Relaxed structures: R-3m LiCoO2(0001) on P63/mmc MoSe2(0001)

4 cells of LiCoO2(0001) on 3 of MoSe2(0001), with [11-20] along [1-100]; the film is strained by +2.3% and +2.3% in the plane and −1.5% along its normal. The learned potential PET-MAD placed the film on the substrate, for up to three pairs of terminations. DFT then relaxed up to 6 Å on each side of the interface, with the rest of the substrate held and the rest of the film rigid, and the same atoms of each slab alone.

The interface (16 Co, 16 Li, 12 Mo, 32 O and 24 Se atoms), relaxed in r2SCAN+rVV10:
100
Lattice="0 5.733 0 -4.9649 -2.8665 0 0 0 57.6" pbc="T T F"
Se -4.96 0.955 7.233
Se -1.65 0.955 7.233
Se -3.305 3.822 7.233
Mo -4.962 -0.956 8.887
Mo -3.307 1.91 8.887
Mo -1.652 4.777 8.887
Se -4.963 0.954 10.536
Se -1.653 0.954 10.536
Se -3.308 3.821 10.536
Se -1.655 -0.956 13.821
Se -3.31 1.911 13.821
Se 0 1.911 13.821
Mo -3.31 -1.911 15.48
Mo -1.655 0.955 15.48
Mo 0 3.822 15.48
Se -1.655 -0.956 17.14
Se -3.31 1.911 17.14
Se 0 1.911 17.14
Se -3.31 -1.911 20.384
Se -1.655 0.955 20.384
Se 0 3.822 20.384
Mo -1.655 -0.956 22.043
Mo -3.31 1.911 22.043
Mo 0 1.911 22.043
Se -3.31 -1.911 23.702
Se -1.655 0.955 23.702
Se 0 3.822 23.702
Se -4.963 -0.952 26.966
Se -1.655 -0.949 26.97
Se -3.308 1.915 26.982
Mo -3.312 -1.891 28.632
Mo -1.639 0.956 28.634
Mo -0.011 3.816 28.63
Se -1.648 -0.951 30.297
Se -3.313 1.914 30.265
Se 0 1.922 30.305
Li -3.119 -1.638 32.77
Li -3.124 1.237 32.806
O -2.309 -0.202 33.738
O -2.303 2.668 33.738
O -4.727 -1.637 33.787
O -4.732 1.231 33.786
Co -1.433 1.232 34.716
Co -1.434 4.099 34.716
Co -3.939 -0.202 34.76
Co -3.938 2.665 34.76
O -3.085 -1.635 35.745
O -0.634 -0.201 35.726
O -3.084 1.232 35.745
O -0.634 2.665 35.727
Li -4.756 -1.635 37.025
Li -2.276 -0.201 37.011
Li -4.753 1.231 37.025
Li -2.278 2.667 37.011
O -3.927 -0.201 38.314
O -1.444 1.232 38.314
O -3.927 2.665 38.314
O -1.444 4.098 38.314
Co -3.1 -1.635 39.309
Co -0.618 -0.202 39.309
Co -3.1 1.232 39.309
Co -0.618 2.665 39.309
O -4.756 -1.636 40.304
O -2.273 -0.202 40.304
O -4.756 1.231 40.304
O -2.273 2.664 40.304
Li -3.927 -0.202 41.585
Li -1.445 1.231 41.585
Li -3.927 2.665 41.585
Li -1.445 4.098 41.585
O -3.099 -1.635 42.864
O -0.617 -0.201 42.864
O -3.099 1.232 42.864
O -0.617 2.665 42.864
Co -4.755 -1.635 43.86
Co -2.272 -0.202 43.86
Co -4.755 1.232 43.86
Co -2.272 2.665 43.86
O -3.928 -0.202 44.855
O -1.446 1.231 44.855
O -3.928 2.664 44.855
O -1.446 4.097 44.855
Li -3.095 -1.635 46.163
Li -0.614 -0.201 46.152
Li -3.095 1.231 46.163
Li -0.614 2.666 46.152
O -2.292 -0.2 47.447
O -2.292 2.666 47.447
O -4.736 -1.634 47.462
O -4.736 1.233 47.462
Co -1.436 1.232 48.417
Co -1.436 4.099 48.417
Co -3.941 -0.202 48.472
Co -3.941 2.665 48.472
O -0.641 -0.2 49.399
O -0.641 2.666 49.399
O -3.071 -1.635 49.463
O -3.071 1.231 49.463
Li -2.227 -0.201 50.327
Li -2.227 2.665 50.327

The strained slab of R-3m LiCoO2(0001) alone (16 Co, 16 Li and 32 O atoms), relaxed in r2SCAN+rVV10:
64
Lattice="0 5.733 0 -4.9649 -2.8665 0 0 0 30.72" pbc="T T F"
Li -3.116 -1.637 6.625
Li -3.116 1.23 6.625
O -4.734 -1.636 7.546
O -2.309 -0.203 7.495
O -4.734 1.23 7.546
O -2.309 2.663 7.495
Co -3.943 -0.203 8.533
Co -1.434 1.23 8.49
Co -3.943 2.663 8.533
Co -1.434 4.097 8.49
O -3.086 -1.637 9.515
O -0.637 -0.203 9.496
O -3.086 1.23 9.515
O -0.637 2.663 9.496
Li -4.751 -1.636 10.807
Li -2.276 -0.203 10.791
Li -4.751 1.23 10.807
Li -2.276 2.664 10.791
O -3.926 -0.203 12.09
O -1.443 1.23 12.09
O -3.926 2.663 12.09
O -1.443 4.097 12.09
Co -3.099 -1.637 13.085
Co -0.617 -0.203 13.085
Co -3.099 1.23 13.085
Co -0.617 2.663 13.085
O -4.755 -1.637 14.08
O -2.272 -0.204 14.08
O -4.755 1.229 14.08
O -2.272 2.662 14.08
Li -3.926 -0.203 15.361
Li -1.444 1.23 15.361
Li -3.926 2.663 15.361
Li -1.444 4.096 15.361
O -3.098 -1.636 16.641
O -0.616 -0.203 16.641
O -3.098 1.23 16.641
O -0.616 2.663 16.641
Co -4.754 -1.637 17.636
Co -2.272 -0.203 17.636
Co -4.754 1.23 17.636
Co -2.272 2.663 17.636
O -3.927 -0.204 18.631
O -1.445 1.229 18.631
O -3.927 2.662 18.631
O -1.445 4.096 18.631
Li -3.094 -1.637 19.939
Li -0.613 -0.203 19.928
Li -3.094 1.229 19.939
Li -0.613 2.664 19.928
O -4.735 -1.636 21.238
O -2.291 -0.202 21.224
O -4.735 1.231 21.238
O -2.291 2.665 21.224
Co -3.94 -0.203 22.248
Co -1.435 1.231 22.193
Co -3.94 2.663 22.248
Co -1.435 4.097 22.193
O -3.07 -1.637 23.239
O -0.64 -0.202 23.175
O -3.07 1.23 23.239
O -0.64 2.665 23.175
Li -2.226 -0.203 24.103
Li -2.226 2.663 24.103
